Relaxed structures from a DFT study of Co(CH3CH(CH3)NCHCHNC(CH3)CH3) adsorbed on Al/Co-terminated CoAl(110)

They can include metastable forms and reference structures, such as a clean host or a free molecule. Learned potentials proposed many of the starting structures, and made any amorphous part.

A slab (Al56C8Co57H15N2, net moment 1 μB), relaxed in rev-vdW-DF2 with the first 56 atoms held:
138
Lattice="13.9062 0 0 -4.6354 11.472 0 0 0 25" pbc="T T F"
Al 0 0 6
Al 6.953 0 6
Co 4.635 0.819 6
Co 11.589 0.819 6
Al 2.318 1.639 6
Al 9.271 1.639 6
Co 0 2.458 6
Co 6.953 2.458 6
Al 4.635 3.278 6
Al 11.589 3.278 6
Co 2.318 4.097 6
Co 9.271 4.097 6
Al 0 4.917 6
Al 6.953 4.917 6
Co -2.318 5.736 6
Co 4.635 5.736 6
Al 2.318 6.555 6
Al 9.271 6.555 6
Co 0 7.375 6
Co 6.953 7.375 6
Al -2.318 8.194 6
Al 4.635 8.194 6
Co 2.318 9.014 6
Co 9.271 9.014 6
Al 0 9.833 6
Al 6.953 9.833 6
Co -2.318 10.653 6
Co 4.635 10.653 6
Al 3.477 0 8.007
Al 10.43 0 8.007
Co 1.159 0.819 8.007
Co 8.112 0.819 8.007
Al 5.794 1.639 8.007
Al 12.747 1.639 8.007
Co 3.477 2.458 8.007
Co 10.43 2.458 8.007
Al 1.159 3.278 8.007
Al 8.112 3.278 8.007
Co -1.159 4.097 8.007
Co 5.794 4.097 8.007
Al 3.477 4.917 8.007
Al 10.43 4.917 8.007
Co 1.159 5.736 8.007
Co 8.112 5.736 8.007
Al -1.159 6.555 8.007
Al 5.794 6.555 8.007
Co 3.477 7.375 8.007
Co 10.43 7.375 8.007
Al 1.159 8.194 8.007
Al 8.112 8.194 8.007
Co -1.159 9.014 8.007
Co 5.794 9.014 8.007
Al -3.477 9.833 8.007
Al 3.477 9.833 8.007
Co 1.159 10.653 8.007
Co 8.112 10.653 8.007
Co 4.642 0.812 9.986
Co 11.576 0.838 10.008
Al 2.321 1.638 10.016
Co 6.954 2.437 9.994
Co 0 2.461 9.989
Al 4.619 3.274 9.994
Al 11.594 3.282 10.038
Co 2.313 4.096 9.991
Co 9.293 4.079 9.986
Al 0.002 4.918 10.014
Al 6.947 4.935 10.012
Co -2.316 5.734 10
Co 4.627 5.736 9.988
Al 2.315 6.555 10.017
Al 9.269 6.556 10.024
Co 0.002 7.376 9.99
Co 6.957 7.371 9.996
Al -2.312 8.199 10.017
Al 4.633 8.188 10.006
Co 2.316 9.017 9.991
Co 9.278 9.01 9.997
Al 0.002 9.832 10.01
Al 6.961 9.82 10.008
Co -2.312 10.656 9.995
Co 4.622 10.67 10.012
Al -4.629 11.467 10.009
Al 9.272 1.639 10.061
Al 2.328 11.47 10.056
Co 1.166 0.814 11.938
Co 3.487 2.462 11.941
Al 8.005 3.342 11.949
Co 5.717 4.092 11.902
Co 1.154 5.731 11.94
Co 3.482 7.367 11.94
Co 10.436 7.406 11.943
Co -1.144 9.028 11.94
Co 5.786 8.976 11.925
Co 1.14 10.626 11.949
Co 8.128 10.643 11.93
Co -1.126 4.102 11.953
Co 8.124 5.75 11.972
Al 5.836 11.378 12.031
Al 3.472 0.009 12.136
Al 5.777 1.622 12.063
Al 12.781 1.609 12.059
Co 10.451 2.461 12.114
Al 1.181 3.27 12.122
Al 3.452 4.924 12.139
Al 10.436 4.978 12.086
Al 5.796 6.537 12.122
Al -1.148 6.578 12.119
Al 1.164 8.176 12.135
Al 8.108 8.196 12.141
Al -3.465 9.841 12.139
Al 3.468 9.803 12.097
Co 8.18 0.842 12.185
Co 9.249 3.676 13.811
C 9.289 0.956 13.938
N 10.221 2.059 13.995
C 7.905 1.308 14.177
H -1.336 3.467 14.241
H 9.66 0.019 14.384
N 7.756 2.688 14.569
H 7.261 0.581 14.678
H 11.904 1.09 14.82
H 5.189 1.638 14.945
C 11.238 1.942 15.082
H 7.461 5.131 15.145
C 12.061 3.217 15.191
C 6.743 3.104 15.276
H 5.691 4.966 15.318
H 11.418 4.075 15.455
C 6.663 4.55 15.633
C 5.668 2.185 15.776
H -1.074 3.105 15.967
H 4.889 2.752 16.298
H 10.003 0.704 16.423
C 10.566 1.646 16.429
H 6.077 1.432 16.471
H 9.875 2.462 16.698
H 6.731 4.678 16.727
H 11.334 1.573 17.212

A slab (Al56C8Co57H15N2, net moment 1.2 μB), relaxed in rev-vdW-DF2 with the first 56 atoms held:
138
Lattice="13.9062 0 0 -4.6354 11.472 0 0 0 25" pbc="T T F"
Al 0 0 6
Al 6.953 0 6
Co 4.635 0.819 6
Co 11.589 0.819 6
Al 2.318 1.639 6
Al 9.271 1.639 6
Co 0 2.458 6
Co 6.953 2.458 6
Al 4.635 3.278 6
Al 11.589 3.278 6
Co 2.318 4.097 6
Co 9.271 4.097 6
Al 0 4.917 6
Al 6.953 4.917 6
Co -2.318 5.736 6
Co 4.635 5.736 6
Al 2.318 6.555 6
Al 9.271 6.555 6
Co 0 7.375 6
Co 6.953 7.375 6
Al -2.318 8.194 6
Al 4.635 8.194 6
Co 2.318 9.014 6
Co 9.271 9.014 6
Al 0 9.833 6
Al 6.953 9.833 6
Co -2.318 10.653 6
Co 4.635 10.653 6
Al 3.477 0 8.007
Al 10.43 0 8.007
Co 1.159 0.819 8.007
Co 8.112 0.819 8.007
Al 5.794 1.639 8.007
Al 12.747 1.639 8.007
Co 3.477 2.458 8.007
Co 10.43 2.458 8.007
Al 1.159 3.278 8.007
Al 8.112 3.278 8.007
Co -1.159 4.097 8.007
Co 5.794 4.097 8.007
Al 3.477 4.917 8.007
Al 10.43 4.917 8.007
Co 1.159 5.736 8.007
Co 8.112 5.736 8.007
Al -1.159 6.555 8.007
Al 5.794 6.555 8.007
Co 3.477 7.375 8.007
Co 10.43 7.375 8.007
Al 1.159 8.194 8.007
Al 8.112 8.194 8.007
Co -1.159 9.014 8.007
Co 5.794 9.014 8.007
Al -3.477 9.833 8.007
Al 3.477 9.833 8.007
Co 1.159 10.653 8.007
Co 8.112 10.653 8.007
Al 6.96 0.003 10.013
Al 13.901 0.007 10.038
Co 4.627 0.842 9.985
Co 11.593 0.818 9.993
Al 9.276 1.64 10.015
Co 0.006 2.441 10
Co 6.955 2.465 9.99
Al 4.639 3.283 10.045
Al 11.585 3.277 10.005
Co 2.332 4.08 10.011
Co 9.27 4.096 9.99
Al -0.009 4.922 10.007
Al 6.954 4.92 10.011
Co 4.64 5.736 9.99
Co 11.581 5.737 9.993
Al 2.318 6.56 10.005
Al 9.266 6.552 10.014
Co -0.014 7.381 9.995
Co 6.952 7.376 9.989
Al -2.317 8.187 10.028
Al 4.638 8.197 10.015
Co 2.322 9.022 9.993
Co 9.264 9.012 9.977
Al 0.009 9.815 10.047
Al 6.949 9.834 10.007
Co -2.329 10.659 10.008
Co 4.636 10.656 9.994
Al 2.316 1.641 10.057
Co 8.143 0.811 11.942
Co 10.443 2.466 11.936
Co -1.188 4.088 11.926
Co 1.162 5.747 11.924
Co 8.102 5.729 11.939
Co 3.475 7.383 11.936
Co 10.411 7.36 11.938
Co 5.803 9.022 11.936
Co 8.082 10.635 11.939
Al 1.09 3.329 12.032
Co 5.819 4.136 11.955
Al -3.513 9.815 12.01
Co 1.218 10.686 11.959
Al -1.124 11.364 11.957
Al 10.431 0.007 12.138
Co 1.192 0.841 12.123
Al 12.735 1.631 12.112
Al 5.87 1.663 12.054
Co 3.44 2.47 12.127
Al 8.138 3.281 12.126
Al 10.418 4.916 12.136
Al 3.48 4.951 12.077
Al -1.161 6.525 12.126
Al 5.792 6.577 12.136
Al 1.167 8.194 12.069
Al 8.1 8.179 12.122
Co -1.19 8.96 12.082
Al 3.5 9.828 12.137
Co 4.373 0.966 13.771
C 1.71 1.57 14.015
N 2.978 2.253 14.004
C 1.786 0.136 14.084
C -1.358 9.648 14.183
N -1.553 11.073 14.161
H 0.8 9.965 14.402
H -3.453 8.971 14.543
H 0.898 2.063 14.558
H 1.615 4.619 14.575
H -3.672 11.064 14.554
H 4.053 3.867 14.738
H 0.262 8.303 14.79
C -0.012 9.367 14.852
H -2.194 7.825 14.986
C -2.441 8.895 14.964
C 3.231 3.234 15.112
C 2.046 4.131 15.465
H -0.079 9.64 15.926
H 1.247 3.583 15.987
H -2.471 9.268 16.009
H 4.651 1.903 16.115
H 2.396 4.928 16.138
C 3.729 2.468 16.342
H 2.968 1.755 16.696
H 3.958 3.17 17.158

A slab (Al56C8Co57H15N2, net moment 1 μB), relaxed in rev-vdW-DF2 with the first 56 atoms held:
138
Lattice="13.9062 0 0 -4.6354 11.472 0 0 0 25" pbc="T T F"
Al 0 0 6
Al 6.953 0 6
Co 4.635 0.819 6
Co 11.589 0.819 6
Al 2.318 1.639 6
Al 9.271 1.639 6
Co 0 2.458 6
Co 6.953 2.458 6
Al 4.635 3.278 6
Al 11.589 3.278 6
Co 2.318 4.097 6
Co 9.271 4.097 6
Al 0 4.917 6
Al 6.953 4.917 6
Co -2.318 5.736 6
Co 4.635 5.736 6
Al 2.318 6.555 6
Al 9.271 6.555 6
Co 0 7.375 6
Co 6.953 7.375 6
Al -2.318 8.194 6
Al 4.635 8.194 6
Co 2.318 9.014 6
Co 9.271 9.014 6
Al 0 9.833 6
Al 6.953 9.833 6
Co -2.318 10.653 6
Co 4.635 10.653 6
Al 3.477 0 8.007
Al 10.43 0 8.007
Co 1.159 0.819 8.007
Co 8.112 0.819 8.007
Al 5.794 1.639 8.007
Al 12.747 1.639 8.007
Co 3.477 2.458 8.007
Co 10.43 2.458 8.007
Al 1.159 3.278 8.007
Al 8.112 3.278 8.007
Co -1.159 4.097 8.007
Co 5.794 4.097 8.007
Al 3.477 4.917 8.007
Al 10.43 4.917 8.007
Co 1.159 5.736 8.007
Co 8.112 5.736 8.007
Al -1.159 6.555 8.007
Al 5.794 6.555 8.007
Co 3.477 7.375 8.007
Co 10.43 7.375 8.007
Al 1.159 8.194 8.007
Al 8.112 8.194 8.007
Co -1.159 9.014 8.007
Co 5.794 9.014 8.007
Al -3.477 9.833 8.007
Al 3.477 9.833 8.007
Co 1.159 10.653 8.007
Co 8.112 10.653 8.007
Al 6.952 0 10.023
Co 4.626 0.848 9.988
Co 11.593 0.818 9.992
Al 9.274 1.641 10.016
Co 0.011 2.436 10.01
Co 6.949 2.46 10.001
Al 4.641 3.283 10.042
Al 11.583 3.276 10.003
Co 2.332 4.08 10.008
Co 9.269 4.098 9.992
Al -0.01 4.925 10.007
Al 6.955 4.92 10.012
Co 4.641 5.739 9.986
Co 11.58 5.732 9.991
Al 2.318 6.563 10.006
Al 9.267 6.557 10.02
Co -0.001 7.372 9.988
Co 6.953 7.378 9.993
Al -2.328 8.178 9.993
Al 4.639 8.199 10.018
Co 2.325 9.02 9.998
Co 9.264 9.021 9.985
Al 0.018 9.822 10.013
Al 6.951 9.836 10.01
Co -2.338 10.66 9.998
Co 4.635 10.658 9.996
Al 0.002 0.008 10.056
Al 2.316 1.637 10.059
Co 8.134 0.815 11.941
Co 10.437 2.475 11.938
Co -1.197 4.091 11.923
Co 8.102 5.734 11.941
Co 1.164 5.753 11.927
Co 3.47 7.388 11.938
Co 10.436 7.378 11.942
Co -1.189 8.937 11.901
Co 5.805 9.027 11.941
Co 8.081 10.637 11.949
Al 1.084 3.343 12.022
Co 5.819 4.135 11.951
Co 1.183 10.663 11.969
Al -1.127 11.345 11.951
Al 10.425 0.012 12.137
Al 5.847 1.639 12.105
Al 12.722 1.634 12.099
Co 3.454 2.483 12.108
Al 8.132 3.282 12.124
Al 10.416 4.931 12.143
Al 3.481 4.962 12.059
Al -1.161 6.522 12.14
Al 5.792 6.581 12.133
Al 1.152 8.204 12.119
Al 8.116 8.182 12.134
Al -3.498 9.815 12.063
Al 3.486 9.833 12.141
Co 1.203 0.865 12.196
Co 4.209 0.991 13.79
C 1.629 1.832 13.993
N 2.952 2.405 13.98
C 1.564 0.403 14.189
H 0.84 2.445 14.449
H 4.111 3.994 14.643
H 1.686 4.811 14.599
N -1.796 11.314 14.559
H -3.957 11.459 14.673
H -3.538 9.14 14.948
C 3.29 3.389 15.065
H 0.45 10.282 15.095
H -0.247 8.651 15.318
C -1.697 10.223 15.266
C 2.15 4.32 15.471
C -0.339 9.711 15.61
C -2.892 9.474 15.779
H 4.72 2.018 15.992
H 1.366 3.796 16.039
H 2.557 5.113 16.116
C 3.837 2.622 16.272
H -2.577 8.583 16.336
H -3.508 10.102 16.444
H 3.074 1.948 16.692
H -0.179 9.762 16.701
H 4.151 3.327 17.057

A slab (Al56C8Co57H15N2, net moment 2 μB), relaxed in rev-vdW-DF2 with the first 56 atoms held:
138
Lattice="13.9062 0 0 -4.6354 11.472 0 0 0 25" pbc="T T F"
Al 0 0 6
Al 6.953 0 6
Co 4.635 0.819 6
Co 11.589 0.819 6
Al 2.318 1.639 6
Al 9.271 1.639 6
Co 0 2.458 6
Co 6.953 2.458 6
Al 4.635 3.278 6
Al 11.589 3.278 6
Co 2.318 4.097 6
Co 9.271 4.097 6
Al 0 4.917 6
Al 6.953 4.917 6
Co -2.318 5.736 6
Co 4.635 5.736 6
Al 2.318 6.555 6
Al 9.271 6.555 6
Co 0 7.375 6
Co 6.953 7.375 6
Al -2.318 8.194 6
Al 4.635 8.194 6
Co 2.318 9.014 6
Co 9.271 9.014 6
Al 0 9.833 6
Al 6.953 9.833 6
Co -2.318 10.653 6
Co 4.635 10.653 6
Al 3.477 0 8.007
Al 10.43 0 8.007
Co 1.159 0.819 8.007
Co 8.112 0.819 8.007
Al 5.794 1.639 8.007
Al 12.747 1.639 8.007
Co 3.477 2.458 8.007
Co 10.43 2.458 8.007
Al 1.159 3.278 8.007
Al 8.112 3.278 8.007
Co -1.159 4.097 8.007
Co 5.794 4.097 8.007
Al 3.477 4.917 8.007
Al 10.43 4.917 8.007
Co 1.159 5.736 8.007
Co 8.112 5.736 8.007
Al -1.159 6.555 8.007
Al 5.794 6.555 8.007
Co 3.477 7.375 8.007
Co 10.43 7.375 8.007
Al 1.159 8.194 8.007
Al 8.112 8.194 8.007
Co -1.159 9.014 8.007
Co 5.794 9.014 8.007
Al -3.477 9.833 8.007
Al 3.477 9.833 8.007
Co 1.159 10.653 8.007
Co 8.112 10.653 8.007
Al 6.955 0.003 10.017
Co 4.64 0.827 10.002
Co 11.578 0.82 9.978
Al 2.336 1.631 10.024
Al 9.268 1.641 10.009
Co -0.008 2.461 10.008
Co 6.954 2.462 9.997
Al 4.639 3.276 10.022
Co 2.309 4.12 9.985
Co 9.279 4.094 9.995
Al 6.96 4.915 10.017
Co -2.306 5.717 10.006
Co 4.641 5.742 9.99
Al 2.327 6.562 10.027
Al 9.268 6.551 10.005
Co 0.015 7.353 10.009
Co 6.955 7.372 9.989
Al -2.325 8.198 10.009
Al 4.641 8.2 10.013
Co 2.321 9.014 9.992
Co 9.263 9.007 9.99
Al -0.003 9.837 10.01
Al 6.947 9.828 10.012
Co -2.328 10.657 9.997
Co 4.635 10.655 9.989
Al 9.259 11.455 10
Al 11.592 3.285 10.05
Al -0.001 4.914 10.056
Co 1.138 0.74 11.943
Co 8.121 0.829 11.938
Co 10.403 2.441 11.948
Co 5.823 4.087 11.948
Co 8.126 5.741 11.938
Co 3.497 7.406 11.943
Co 10.402 7.358 11.927
Co -1.157 9.017 11.931
Co 5.794 9.013 11.943
Co 8.097 10.635 11.93
Co 1.157 10.658 11.94
Al 12.709 1.617 12.023
Co 3.503 2.475 11.98
Al 1.202 3.182 11.985
Al 3.553 4.917 12.037
Al -1.223 6.602 12.049
Al 5.807 1.633 12.144
Al 8.113 3.283 12.139
Al 10.425 4.902 12.114
Co 1.186 5.738 12.076
Al 5.823 6.56 12.118
Al 1.144 8.228 12.076
Al 8.104 8.193 12.141
Al -3.481 9.788 12.125
Al 3.48 9.856 12.123
Al -1.154 11.471 12.113
Al 5.787 11.457 12.131
Co -1.081 4.128 12.164
H 0.93 1.09 13.696
Co 2.138 4.254 13.91
N 0.774 5.626 13.935
C -0.552 5.009 13.961
C -0.527 3.588 14.228
H 2.935 7.149 14.155
N 0.725 3.047 14.457
H -1.295 5.61 14.505
C 0.883 1.661 14.749
H 12.5 3.127 14.685
H 3.034 1.901 14.818
H 12.699 1.009 14.928
C 1.474 5.838 15.102
C 2.562 6.878 15.159
H 2.454 0.331 15.438
C 2.234 1.409 15.399
C -0.265 0.993 15.496
H 2.175 7.797 15.642
H 9.255 11.409 15.672
H 3.419 6.527 15.754
H 2.239 1.814 16.424
H 0.148 4.702 16.416
C 0.812 5.573 16.431
H -0.427 1.483 16.47
H 0.225 6.457 16.741
H 1.582 5.411 17.198
